Relaxed structures from a DFT study of Si on S's site in free-standing monolayer 1T-HfS2

They can include metastable forms and reference structures, such as a clean host or a free molecule. Learned potentials proposed many of the starting structures, and made any amorphous part.

A slab (Hf36S71Si, charge -2, net moment 2 μB), relaxed in r2SCAN+rVV10:
108
Lattice="21.7999 0 0 -10.8999 18.8793 0 0 0 19" pbc="T T F"
S 1.839 1.032 7.939
S 5.455 1.035 7.907
S 9.084 1.038 7.897
S 12.716 1.038 7.896
S 16.346 1.035 7.909
S 19.962 1.033 7.941
S 0 4.194 7.947
S 3.629 4.182 7.911
S 7.273 4.196 7.883
S 10.899 4.195 7.884
S 14.526 4.195 7.88
S 18.167 4.184 7.907
S -1.811 7.334 7.921
S 1.812 7.333 7.923
S 5.438 7.34 7.903
S 12.717 7.35 7.879
S 16.36 7.342 7.897
S 9.08 7.35 7.883
S -3.626 10.486 7.905
S 0.001 10.482 7.924
S 3.627 10.486 7.909
S 7.26 10.5 7.906
S 10.898 10.505 7.886
S 14.538 10.5 7.899
S -5.446 13.639 7.913
S -1.813 13.628 7.917
S 1.815 13.628 7.919
S 5.447 13.639 7.917
S 9.081 13.661 7.918
S 12.717 13.66 7.913
S -7.261 16.786 7.922
S -3.632 16.775 7.917
S 0.001 16.772 7.905
S 3.633 16.775 7.919
S 7.262 16.787 7.927
S 10.9 16.847 7.955
Hf 10.9 0 9.342
Hf 5.425 3.14 9.328
Hf 9.075 3.145 9.324
Hf 12.723 3.145 9.323
Hf 16.372 3.143 9.326
Hf 3.626 6.262 9.349
Hf 7.264 6.287 9.323
Hf 10.9 6.293 9.312
Hf 14.535 6.289 9.318
Hf 18.174 6.264 9.344
Hf -5.448 9.433 9.338
Hf 5.448 9.433 9.344
Hf 9.082 9.446 9.328
Hf 12.717 9.447 9.322
Hf -7.272 12.601 9.344
Hf 10.9 12.606 9.339
Hf 3.63 0.01 9.381
Hf 7.265 0.002 9.35
Hf 14.536 0.003 9.351
Hf 18.171 0.013 9.383
Hf 1.793 3.101 9.402
Hf 20.002 3.106 9.398
Hf 0 6.263 9.375
Hf -1.816 9.422 9.361
Hf 1.817 9.422 9.364
Hf -3.635 12.58 9.354
Hf 0.001 12.575 9.359
Hf 3.636 12.58 9.358
Hf 7.273 12.601 9.35
Hf -5.456 15.735 9.363
Hf -1.818 15.729 9.353
Hf 1.819 15.729 9.354
Hf 5.457 15.736 9.368
Hf -9.101 15.78 9.36
Hf 9.101 15.781 9.364
Hf 0.003 0.118 9.46
S 3.694 2.086 10.819
S 7.283 2.1 10.771
S 10.9 2.101 10.771
S 14.517 2.102 10.771
S 18.106 2.09 10.818
S -1.826 5.246 10.814
S 1.822 5.242 10.816
S 5.463 5.24 10.777
S 9.09 5.247 10.759
S 12.712 5.248 10.757
S 16.336 5.243 10.772
S -3.644 8.381 10.783
S -0.001 8.39 10.81
S 3.642 8.379 10.788
S 7.275 8.386 10.777
S 10.901 8.388 10.757
S 14.525 8.387 10.771
S -5.456 11.531 10.782
S -1.819 11.53 10.795
S 1.819 11.53 10.798
S 5.456 11.531 10.787
S 9.088 11.536 10.779
S 12.715 11.535 10.773
S -7.267 14.68 10.791
S -3.628 14.675 10.801
S 0 14.677 10.792
S 3.628 14.676 10.804
S 7.269 14.681 10.796
S 10.902 14.687 10.802
S -9.059 17.831 10.834
S -5.427 17.823 10.802
S -1.81 17.828 10.786
S 1.811 17.829 10.786
S 5.428 17.825 10.805
S 9.064 17.835 10.836
Si -0.003 2.148 11.121

A slab (Hf36S71Si, charge +2), relaxed in HSE06:
108
Lattice="21.8967 0 0 -10.9484 18.9631 0 0 0 19" pbc="T T F"
S 19.992 1.007 7.611
S 1.829 1.124 7.84
S 0.063 4.182 7.84
S 18.122 4.253 7.814
S 10.919 16.727 7.814
S 16.332 1.082 7.86
S 3.821 4.313 7.889
S 7.279 16.764 7.86
S 5.502 1.092 7.998
S 12.734 1.082 8.027
S 14.541 4.246 8.021
S -1.838 7.369 7.967
S 1.873 7.379 7.998
S 16.392 7.371 8.049
S -3.671 10.524 8.04
S -0.001 10.527 8.017
S 5.479 13.648 8.026
S 9.123 13.63 8.022
S -5.495 13.682 8.04
S -1.84 13.687 8.033
S 1.817 13.676 8.023
S 12.755 13.67 8.049
S -7.31 16.848 7.968
S 3.618 16.838 7.967
S -3.658 16.859 8.017
S -0.02 16.859 8.024
S 9.122 1.084 8.058
S 7.336 4.248 8.094
S 10.946 4.24 8.11
S 5.522 7.39 8.093
S 12.761 7.377 8.128
S 3.675 10.518 8.057
S 7.321 10.52 8.11
S 10.945 10.523 8.128
S 14.574 10.521 8.09
S 9.139 7.384 8.151
Hf 19.987 3.166 8.944
Hf 10.912 18.888 8.944
Hf 2.061 3.298 9.107
Hf 7.243 18.931 9.087
Hf 3.649 0.006 9.347
Hf 16.35 3.179 9.314
Hf 0.005 6.318 9.346
Hf 9.104 15.732 9.315
Hf -3.654 6.328 9.416
Hf -1.825 9.476 9.434
Hf 1.815 9.489 9.444
Hf -9.12 15.795 9.415
Hf -5.479 15.805 9.434
Hf 1.805 15.791 9.433
Hf 5.442 15.785 9.386
Hf 3.618 18.944 9.387
Hf -3.648 18.951 9.445
Hf 5.565 3.158 9.494
Hf 9.151 3.163 9.532
Hf 12.756 3.151 9.519
Hf 14.591 6.337 9.535
Hf 3.694 6.401 9.494
Hf -5.476 9.484 9.493
Hf 5.49 9.504 9.532
Hf -7.298 12.64 9.494
Hf -3.655 12.639 9.471
Hf -0.013 12.638 9.461
Hf 3.632 12.638 9.465
Hf 7.282 12.632 9.518
Hf 10.958 12.628 9.534
Hf -1.834 15.794 9.461
Hf -0.012 18.95 9.465
Hf 7.323 6.335 9.579
Hf 10.954 6.327 9.588
Hf 9.132 9.484 9.588
Hf 12.773 9.482 9.565
S 18.416 2.038 10.656
S 3.539 2.146 10.747
S -1.787 5.045 10.654
S 1.803 5.152 10.746
S 5.558 17.958 10.717
S -9.298 18.053 10.655
S 9.149 18.088 10.655
S 14.67 2.084 10.838
S 16.48 5.182 10.845
S -0.008 8.349 10.839
S 7.315 14.822 10.838
S 10.904 14.841 10.845
S -5.547 17.942 10.84
S 7.282 2.082 10.932
S 10.959 2.078 10.944
S 5.446 5.251 10.933
S -3.622 8.367 10.879
S 3.619 8.427 10.932
S -5.472 11.59 10.921
S -1.828 11.559 10.886
S 1.81 11.573 10.892
S 5.455 11.613 10.944
S -0.004 14.747 10.885
S -7.338 14.804 10.879
S -3.677 14.76 10.886
S 3.659 14.772 10.864
S -1.845 17.905 10.893
S 1.849 17.906 10.864
S 9.128 5.249 10.999
S 12.806 5.241 10.972
S 7.284 8.441 10.999
S 10.961 8.435 11.014
S 14.628 8.418 10.966
S 9.117 11.63 10.972
S 12.78 11.62 10.966
Si 20.512 1.304 11.389

A slab (Hf36S71Si, charge +1, net moment 1 μB), relaxed in HSE06:
108
Lattice="21.8967 0 0 -10.9484 18.9631 0 0 0 19" pbc="T T F"
S 19.952 1.125 7.73
S 1.889 1.159 7.797
S 10.904 16.7 7.834
S 16.336 1.098 7.925
S -7.28 16.842 7.925
S 5.529 1.115 7.983
S 12.75 1.086 8.042
S -0.001 4.175 8.038
S 18.209 4.239 8.008
S 3.785 4.33 7.952
S -5.47 13.67 8.045
S 7.3 16.824 7.998
S -3.629 16.86 8.007
S 0.004 16.863 8.049
S 3.64 16.851 8.038
S 9.14 1.096 8.05
S 7.324 4.27 8.104
S 10.937 4.263 8.106
S 14.548 4.264 8.058
S -1.82 7.359 8.096
S 1.848 7.38 8.116
S 12.762 7.404 8.139
S 16.428 7.375 8.111
S -3.644 10.515 8.101
S 0.007 10.522 8.108
S 3.671 10.535 8.146
S 14.593 10.523 8.116
S -1.815 13.68 8.071
S 1.835 13.682 8.093
S 5.493 13.68 8.12
S 9.119 13.696 8.119
S 12.763 13.66 8.056
S 5.5 7.412 8.154
S 9.128 7.414 8.17
S 7.314 10.562 8.179
S 10.941 10.552 8.16
Hf 10.943 18.948 8.866
Hf 18.189 0.047 9.242
Hf 2.042 3.28 9.184
Hf 20.012 3.121 9.34
Hf -7.28 18.956 9.315
Hf 14.574 0.014 9.448
Hf 16.404 3.176 9.42
Hf -9.115 15.83 9.387
Hf -5.465 15.804 9.415
Hf 9.146 15.822 9.443
Hf -3.636 18.961 9.426
Hf 10.946 0.009 9.48
Hf 5.565 3.162 9.504
Hf 9.162 3.178 9.527
Hf 12.782 3.174 9.51
Hf 0.001 6.307 9.507
Hf 14.592 6.334 9.546
Hf 18.24 6.32 9.537
Hf -5.474 9.49 9.546
Hf -1.822 9.475 9.536
Hf 1.82 9.497 9.547
Hf -3.645 12.642 9.507
Hf 0 12.648 9.528
Hf -7.297 12.659 9.505
Hf -1.819 15.804 9.474
Hf 1.823 15.812 9.487
Hf 5.467 15.829 9.483
Hf 7.323 6.348 9.6
Hf 10.956 6.343 9.585
Hf 3.69 6.402 9.576
Hf 5.499 9.526 9.601
Hf 9.137 9.51 9.622
Hf 12.78 9.498 9.583
Hf 3.65 12.663 9.551
Hf 7.305 12.681 9.607
Hf 10.964 12.664 9.565
S -9.23 18.045 10.616
S 9.245 18.207 10.723
S 18.203 2.047 10.803
S 3.562 2.111 10.766
S -5.526 17.943 10.816
S 5.524 17.978 10.823
S 7.29 2.083 10.928
S 10.951 2.1 10.943
S 14.608 2.102 10.896
S -1.801 5.138 10.88
S 1.838 5.138 10.856
S 16.432 5.226 10.933
S -7.317 14.821 10.863
S -3.672 14.782 10.895
S -0.006 14.771 10.929
S 3.657 14.796 10.942
S 7.335 14.856 10.939
S 10.969 14.865 10.9
S -1.844 17.922 10.895
S 1.832 17.929 10.906
S 5.47 5.243 10.972
S 9.134 5.257 11.005
S 12.789 5.258 10.981
S -3.639 8.404 10.971
S 0 8.382 10.962
S 3.639 8.435 11.015
S 7.302 8.446 11.041
S 10.967 8.444 11.031
S 14.614 8.433 10.993
S -5.471 11.612 10.951
S -1.829 11.589 10.954
S 1.817 11.598 10.976
S 5.469 11.629 11.023
S 9.145 11.644 11.027
S 12.795 11.638 10.986
Si 21.172 1.247 11.27

A slab (Hf36S71Si, net moment 2 μB), relaxed in HSE06:
108
Lattice="21.8967 0 0 -10.9484 18.9631 0 0 0 19" pbc="T T F"
S 19.987 1.004 7.635
S 1.81 1.119 7.842
S 16.342 1.061 7.844
S 0.05 4.168 7.843
S 18.135 4.236 7.804
S 3.809 4.305 7.839
S 10.911 16.748 7.804
S 7.265 16.783 7.843
S -1.835 7.364 7.936
S -7.314 16.852 7.937
S 5.497 1.081 7.965
S 9.124 1.07 8.009
S 12.742 1.069 7.994
S 7.334 4.239 8.02
S 10.953 4.23 8.031
S 14.56 4.227 7.973
S 1.86 7.38 7.964
S 5.514 7.392 8.019
S 12.771 7.372 8.043
S 16.407 7.366 7.998
S -3.663 10.526 8
S -0.005 10.528 7.985
S 3.663 10.527 8.008
S 7.315 10.53 8.029
S 10.945 10.535 8.043
S 14.582 10.526 8.017
S -5.489 13.688 8
S -1.837 13.689 8.008
S 1.813 13.681 7.997
S 5.472 13.661 7.992
S 9.117 13.657 7.972
S 12.758 13.686 7.997
S 3.619 16.839 7.953
S -3.658 16.856 7.985
S -0.018 16.854 7.997
S 9.141 7.384 8.061
Hf 19.978 3.148 8.983
Hf 10.891 18.888 8.982
Hf 2.069 3.301 9.095
Hf 7.244 18.931 9.138
Hf 3.638 0.003 9.331
Hf 16.368 3.154 9.307
Hf -0.003 6.31 9.331
Hf 9.091 15.76 9.307
Hf 5.574 3.16 9.438
Hf 18.238 6.312 9.391
Hf 3.699 6.407 9.437
Hf -1.828 9.466 9.407
Hf 1.82 9.489 9.41
Hf 16.416 9.476 9.441
Hf -3.657 12.638 9.438
Hf -0.007 12.638 9.439
Hf 3.641 12.646 9.434
Hf 14.589 12.639 9.44
Hf -5.489 15.807 9.408
Hf -1.832 15.798 9.439
Hf 1.816 15.797 9.422
Hf 5.456 15.796 9.378
Hf 12.76 15.799 9.391
Hf -3.646 18.955 9.411
Hf -0.001 18.954 9.435
Hf 3.634 18.951 9.379
Hf 12.773 3.15 9.462
Hf 9.164 3.163 9.465
Hf 7.328 6.338 9.491
Hf 10.96 6.326 9.496
Hf 14.597 6.32 9.466
Hf 5.497 9.516 9.464
Hf 9.134 9.489 9.496
Hf 12.769 9.479 9.481
Hf 7.29 12.648 9.461
Hf 10.947 12.642 9.465
S 18.397 2.04 10.707
S 3.556 2.153 10.726
S -1.789 5.066 10.657
S 1.818 5.164 10.726
S 5.535 17.945 10.737
S -9.281 18.041 10.657
S 9.141 18.072 10.706
S 14.652 2.087 10.83
S 16.467 5.191 10.824
S -3.635 8.37 10.85
S -0.006 8.353 10.818
S 7.309 14.805 10.829
S 10.904 14.826 10.824
S -5.542 17.942 10.818
S 7.289 2.092 10.891
S 10.957 2.088 10.9
S 5.465 5.262 10.868
S 9.132 5.258 10.923
S 12.8 5.25 10.904
S 3.632 8.426 10.89
S 7.295 8.44 10.922
S 10.959 8.435 10.937
S 14.618 8.416 10.899
S -5.48 11.585 10.872
S -1.833 11.558 10.861
S 1.814 11.571 10.863
S 5.463 11.606 10.898
S 9.122 11.621 10.903
S 12.772 11.612 10.898
S -0.009 14.744 10.87
S -7.342 14.791 10.85
S -3.68 14.757 10.861
S 3.657 14.764 10.854
S -1.845 17.909 10.864
S 1.841 17.908 10.855
Si 20.519 1.311 11.365

A slab (Hf36S71Si, charge -1, net moment 1 μB), relaxed in HSE06:
108
Lattice="21.8967 0 0 -10.9484 18.9631 0 0 0 19" pbc="T T F"
S 5.469 1.028 7.938
S 9.125 1.042 7.926
S 12.771 1.042 7.926
S 16.427 1.028 7.937
S 0 4.243 7.903
S 3.66 4.22 7.905
S 7.311 4.221 7.912
S 10.948 4.219 7.916
S 14.585 4.22 7.911
S 18.236 4.22 7.904
S -1.827 7.382 7.941
S 1.827 7.382 7.942
S 5.47 7.385 7.936
S 9.124 7.39 7.929
S 12.772 7.39 7.929
S 16.426 7.384 7.935
S 1.822 1.011 7.985
S 20.074 1.011 7.985
S -3.647 10.539 7.962
S 0 10.534 7.964
S 3.646 10.539 7.963
S 7.295 10.547 7.961
S 14.601 10.547 7.96
S 10.948 10.554 7.958
S -5.474 13.696 7.974
S -1.825 13.687 7.967
S 1.825 13.687 7.967
S 5.473 13.696 7.974
S 9.122 13.714 7.987
S 12.774 13.714 7.986
S -3.652 16.841 7.959
S 0 16.842 7.951
S 3.652 16.841 7.959
S -7.3 16.855 7.987
S 7.299 16.854 7.987
S 10.948 16.908 8.041
Hf -1.799 3.129 9.349
Hf 5.449 3.153 9.331
Hf 9.116 3.159 9.346
Hf 12.78 3.16 9.346
Hf 16.447 3.153 9.331
Hf 3.64 0.009 9.434
Hf 7.294 0.005 9.373
Hf 10.948 0.001 9.37
Hf 14.601 0.005 9.373
Hf 18.255 0.009 9.434
Hf 1.799 3.129 9.35
Hf -0.001 6.291 9.359
Hf 3.642 6.295 9.36
Hf 7.295 6.315 9.351
Hf 10.948 6.32 9.351
Hf 14.601 6.315 9.35
Hf 18.254 6.295 9.359
Hf -5.474 9.478 9.386
Hf -1.824 9.467 9.396
Hf 1.823 9.467 9.396
Hf 5.473 9.478 9.387
Hf 9.122 9.487 9.379
Hf 12.774 9.487 9.379
Hf -3.653 12.638 9.406
Hf 0 12.636 9.402
Hf 3.652 12.638 9.407
Hf -7.308 12.66 9.408
Hf 7.307 12.66 9.409
Hf 10.948 12.662 9.403
Hf -5.485 15.806 9.412
Hf -1.828 15.802 9.393
Hf 1.828 15.802 9.393
Hf 5.484 15.806 9.413
Hf -9.144 15.853 9.432
Hf 9.143 15.853 9.432
Hf -0.001 0.117 9.551
S 3.694 2.129 10.808
S 7.308 2.117 10.783
S 10.948 2.114 10.785
S 14.588 2.117 10.782
S 18.202 2.129 10.808
S -1.818 5.251 10.802
S 1.817 5.251 10.803
S 5.48 5.261 10.784
S 9.125 5.267 10.785
S 12.772 5.267 10.784
S 16.416 5.261 10.784
S -3.653 8.408 10.811
S -0.001 8.413 10.815
S 3.652 8.408 10.812
S 7.303 8.416 10.806
S 10.948 8.419 10.803
S 14.593 8.416 10.806
S -5.474 11.577 10.831
S -1.825 11.579 10.833
S 1.824 11.58 10.833
S 5.473 11.577 10.832
S 9.125 11.581 10.831
S 12.771 11.581 10.831
S -3.641 14.746 10.836
S 0 14.748 10.828
S 3.64 14.746 10.836
S -5.445 17.913 10.836
S -1.819 17.916 10.811
S 1.818 17.916 10.811
S 5.444 17.913 10.836
S -7.288 14.742 10.85
S 7.287 14.742 10.851
S 10.948 14.747 10.862
S -9.072 17.904 10.892
S 9.071 17.904 10.892
Si -0.001 2.142 11.097

A slab (Hf36S71Si, charge -1, net moment 1 μB), relaxed in HSE06:
108
Lattice="21.8967 0 0 -10.9484 18.9631 0 0 0 19" pbc="T T F"
S 19.944 1.09 7.873
S 10.891 16.768 7.933
S 1.949 1.191 7.98
S 18.156 4.296 7.956
S 16.38 7.41 8.048
S 9.085 13.542 8.017
S 12.758 13.624 8.026
S -5.445 13.682 8.03
S -7.256 16.855 7.981
S 5.512 1.09 8.122
S 16.423 1.066 8.114
S 14.516 4.244 8.07
S 0.068 4.256 8.132
S -1.791 7.409 8.096
S 12.707 7.378 8.098
S -3.628 10.547 8.081
S 10.897 10.493 8.129
S 14.574 10.517 8.066
S -1.773 13.706 8.126
S -3.595 16.874 8.092
S 12.796 1.048 8.167
S 9.149 1.067 8.158
S 7.259 4.211 8.223
S 10.907 4.213 8.168
S 1.843 7.374 8.238
S 9.066 7.357 8.204
S 0.048 10.547 8.176
S 3.656 10.531 8.247
S 7.259 10.503 8.22
S 1.868 13.713 8.192
S 5.484 13.708 8.226
S 0.055 16.868 8.17
S 3.705 16.87 8.208
S 7.368 16.929 8.237
S 3.563 4.179 8.299
S 5.425 7.346 8.261
Hf 0.071 0.057 9.065
Hf -1.861 3.227 9.294
Hf 9.156 15.54 9.305
Hf -9.104 15.811 9.376
Hf 16.402 3.22 9.451
Hf 14.577 6.34 9.504
Hf -3.669 6.359 9.461
Hf -5.48 9.5 9.495
Hf -1.826 9.496 9.546
Hf 12.774 9.457 9.535
Hf -7.286 12.649 9.458
Hf -3.635 12.649 9.514
Hf 11.005 12.563 9.542
Hf -5.456 15.797 9.452
Hf -7.285 18.943 9.487
Hf 7.301 0.007 9.561
Hf 10.96 0.011 9.608
Hf 14.619 0.036 9.624
Hf 18.295 0.159 9.565
Hf 5.394 3.139 9.645
Hf 9.091 3.157 9.625
Hf 12.757 3.177 9.574
Hf -0.028 6.318 9.618
Hf 10.924 6.314 9.6
Hf 9.106 9.452 9.639
Hf 0.014 12.652 9.605
Hf -1.804 15.811 9.557
Hf 1.858 15.822 9.634
Hf 5.525 15.836 9.646
Hf 3.592 6.25 9.714
Hf 7.265 6.291 9.672
Hf 5.441 9.432 9.691
Hf 1.818 9.472 9.667
Hf 7.255 12.566 9.655
Hf 3.652 12.652 9.654
Hf 1.647 3.021 9.762
S -9.171 17.885 10.739
S 18.231 2.283 10.891
S -1.913 5.247 10.896
S 16.408 5.313 10.916
S -3.679 8.436 10.936
S -5.485 11.603 10.923
S -7.319 14.762 10.861
S -3.669 14.754 10.942
S 10.944 14.786 10.853
S -5.491 17.867 10.934
S 3.624 1.978 11.038
S 7.29 2.067 11.042
S 10.96 2.116 11.033
S 14.627 2.172 10.983
S 12.788 5.289 10.995
S -0.055 8.437 11.045
S 10.97 8.43 11.026
S 14.603 8.445 10.952
S -1.847 11.601 10.997
S 9.163 11.589 11.023
S 12.804 11.602 10.97
S 0.003 14.767 11.03
S 7.436 14.777 10.979
S -1.824 17.902 11.007
S 5.583 17.986 11.025
Si -0.26 1.809 11.087
S 1.716 5.222 11.108
S 5.45 5.224 11.12
S 9.128 5.256 11.078
S 3.619 8.418 11.127
S 7.3 8.414 11.102
S 1.816 11.608 11.076
S 5.48 11.595 11.12
S 3.698 14.782 11.077
S 1.857 17.939 11.061
S 9.513 18.868 11.097

A slab (Hf36S71Si, charge -2), relaxed in HSE06:
108
Lattice="21.8967 0 0 -10.9484 18.9631 0 0 0 19" pbc="T T F"
S 5.459 1.038 7.935
S 9.118 1.041 7.903
S 12.778 1.042 7.904
S 16.435 1.039 7.938
S 3.609 4.192 7.949
S 7.291 4.202 7.891
S 10.949 4.204 7.883
S 14.606 4.203 7.897
S -1.805 7.37 7.941
S 1.802 7.37 7.938
S 5.459 7.373 7.891
S 9.12 7.372 7.866
S 12.778 7.371 7.869
S 16.437 7.373 7.898
S -3.636 10.536 7.906
S -0.001 10.531 7.922
S 3.634 10.536 7.902
S 7.29 10.54 7.879
S 10.949 10.54 7.866
S 14.608 10.539 7.883
S -5.466 13.706 7.903
S -1.823 13.697 7.909
S 1.821 13.697 7.907
S 5.465 13.707 7.901
S 9.118 13.708 7.89
S 12.779 13.708 7.891
S -7.292 16.876 7.935
S -3.652 16.858 7.92
S -0.001 16.854 7.908
S 3.651 16.859 7.919
S 7.291 16.877 7.934
S 10.948 16.901 7.946
S 1.836 1.048 8.013
S 20.059 1.049 8.014
S -0.001 4.229 8.018
S 18.287 4.193 7.955
Hf 10.948 0.007 9.342
Hf 5.409 3.157 9.339
Hf 9.104 3.159 9.321
Hf 12.791 3.159 9.323
Hf 16.485 3.159 9.344
Hf -3.616 6.27 9.346
Hf 3.615 6.268 9.341
Hf 7.28 6.311 9.3
Hf 10.948 6.315 9.296
Hf 14.615 6.312 9.307
Hf -5.463 9.468 9.324
Hf 5.463 9.467 9.319
Hf 9.117 9.484 9.293
Hf 12.778 9.485 9.296
Hf -3.655 12.64 9.343
Hf 0 12.636 9.346
Hf 3.655 12.64 9.34
Hf -7.306 12.66 9.32
Hf 7.306 12.66 9.318
Hf 10.948 12.662 9.3
Hf -1.832 15.807 9.345
Hf 1.831 15.807 9.344
Hf -9.153 15.859 9.337
Hf 9.153 15.859 9.337
Hf 3.612 0.022 9.422
Hf 7.28 0.011 9.362
Hf 14.616 0.011 9.364
Hf 18.284 0.022 9.422
Hf 0 6.28 9.428
Hf -1.824 9.461 9.366
Hf 1.825 9.461 9.363
Hf -5.493 15.815 9.362
Hf 5.493 15.814 9.361
Hf 0 0.116 9.542
Hf -1.727 3.105 9.548
Hf 1.724 3.104 9.544
S 9.126 5.277 10.741
S 12.768 5.277 10.744
S 7.309 8.427 10.739
S 10.947 8.429 10.728
S 14.586 8.428 10.745
S 9.129 11.581 10.739
S 12.766 11.582 10.741
S 7.316 2.117 10.772
S 10.947 2.115 10.758
S 14.579 2.116 10.775
S 5.491 5.277 10.768
S 16.405 5.277 10.775
S -3.667 8.44 10.777
S 3.667 8.439 10.772
S 0.001 8.465 10.815
S -5.482 11.586 10.759
S -1.829 11.6 10.782
S 1.829 11.599 10.779
S 5.481 11.585 10.755
S -7.299 14.729 10.772
S -3.644 14.742 10.78
S 0 14.75 10.776
S 3.643 14.741 10.777
S 7.298 14.729 10.77
S 10.948 14.731 10.767
S -5.443 17.892 10.811
S -1.816 17.908 10.779
S 1.814 17.907 10.779
S 5.442 17.89 10.811
S 3.729 2.095 10.865
S 18.168 2.093 10.867
S -1.852 5.341 10.869
S 1.856 5.341 10.867
S -9.073 17.848 10.862
S 9.073 17.848 10.862
Si 0.002 2.106 11.134

A slab (Hf36S71Si, charge +2), relaxed in rev-vdW-DF2:
108
Lattice="21.7761 0 0 -10.888 18.8586 0 0 0 19" pbc="T T F"
S 19.975 0.926 7.677
S 0.112 4.24 7.677
S 17.912 4.327 7.681
S 1.798 1.057 7.884
S 16.301 1.061 7.938
S 3.787 4.275 7.913
S -1.842 7.354 7.939
S 10.894 16.585 7.915
S 5.476 1.078 8.035
S 14.427 4.248 8.047
S 1.909 7.376 7.974
S 16.238 7.384 8.048
S 0.007 10.486 8.037
S -7.269 16.72 8.036
S 7.27 16.66 7.974
S 3.625 16.752 8.037
S 9.077 1.083 8.106
S 12.681 1.082 8.073
S 7.283 4.228 8.149
S 5.495 7.353 8.146
S -3.67 10.479 8.075
S 3.673 10.473 8.11
S -5.473 13.599 8.107
S -1.826 13.62 8.073
S 1.826 13.613 8.075
S 5.469 13.584 8.11
S 9.083 13.567 8.147
S -3.631 16.764 8.066
S -0.006 16.773 8.072
S 10.871 4.23 8.166
S 9.077 7.352 8.227
S 12.659 7.36 8.191
S 7.285 10.462 8.196
S 10.875 10.465 8.228
S 14.475 10.473 8.168
S 12.683 13.581 8.151
Hf 19.861 3.201 8.631
Hf 1.985 3.251 9.093
Hf 10.879 18.658 9.094
Hf 0.043 6.322 9.245
Hf 7.249 18.803 9.245
Hf 16.287 3.191 9.331
Hf 18.083 6.3 9.332
Hf 3.631 -0.001 9.392
Hf 14.509 0.006 9.457
Hf 5.506 3.131 9.549
Hf 3.667 6.346 9.533
Hf -1.824 9.434 9.458
Hf 1.806 9.457 9.489
Hf -3.628 12.575 9.531
Hf -0.008 12.578 9.508
Hf 3.62 12.578 9.544
Hf -5.433 15.718 9.509
Hf -1.812 15.714 9.525
Hf 1.806 15.719 9.506
Hf 5.416 15.708 9.49
Hf 9.04 15.653 9.533
Hf -3.626 18.848 9.509
Hf -0.002 18.857 9.53
Hf 9.095 3.145 9.599
Hf 12.698 3.143 9.575
Hf 14.484 6.306 9.58
Hf -5.447 9.433 9.577
Hf 5.454 9.446 9.622
Hf -7.249 12.553 9.602
Hf 7.249 12.555 9.623
Hf -9.033 15.668 9.551
Hf 7.272 6.292 9.658
Hf 10.881 6.29 9.673
Hf 9.077 9.427 9.703
Hf 12.695 9.434 9.674
Hf 10.89 12.558 9.659
S 18.378 2.184 10.574
S -1.775 4.993 10.575
S 1.721 5.114 10.741
S 9.133 17.955 10.742
S 3.47 2.141 10.786
S -0.014 8.268 10.842
S -9.193 17.927 10.786
S 5.534 17.88 10.842
S 14.614 2.109 10.897
S 16.417 5.189 10.872
S -3.593 8.29 10.898
S -1.807 11.484 10.947
S -5.509 17.849 10.919
S 1.854 17.824 10.946
S 7.223 2.071 11.007
S 10.902 2.074 11.021
S 5.38 5.213 11.008
S 3.573 8.359 10.998
S -5.418 11.523 11.023
S 1.794 11.505 10.968
S -7.255 14.712 11.009
S -3.635 14.677 10.971
S 0.004 14.666 10.962
S 3.636 14.695 10.968
S 7.25 14.728 10.999
S 10.877 14.737 11.009
S -1.825 17.812 10.97
S 9.063 5.212 11.096
S 12.74 5.216 11.058
S 7.224 8.38 11.109
S 10.894 8.378 11.135
S 14.555 8.359 11.058
S 5.413 11.542 11.051
S 12.72 11.546 11.097
S 9.057 11.555 11.11
Si -1.262 2.823 11.323
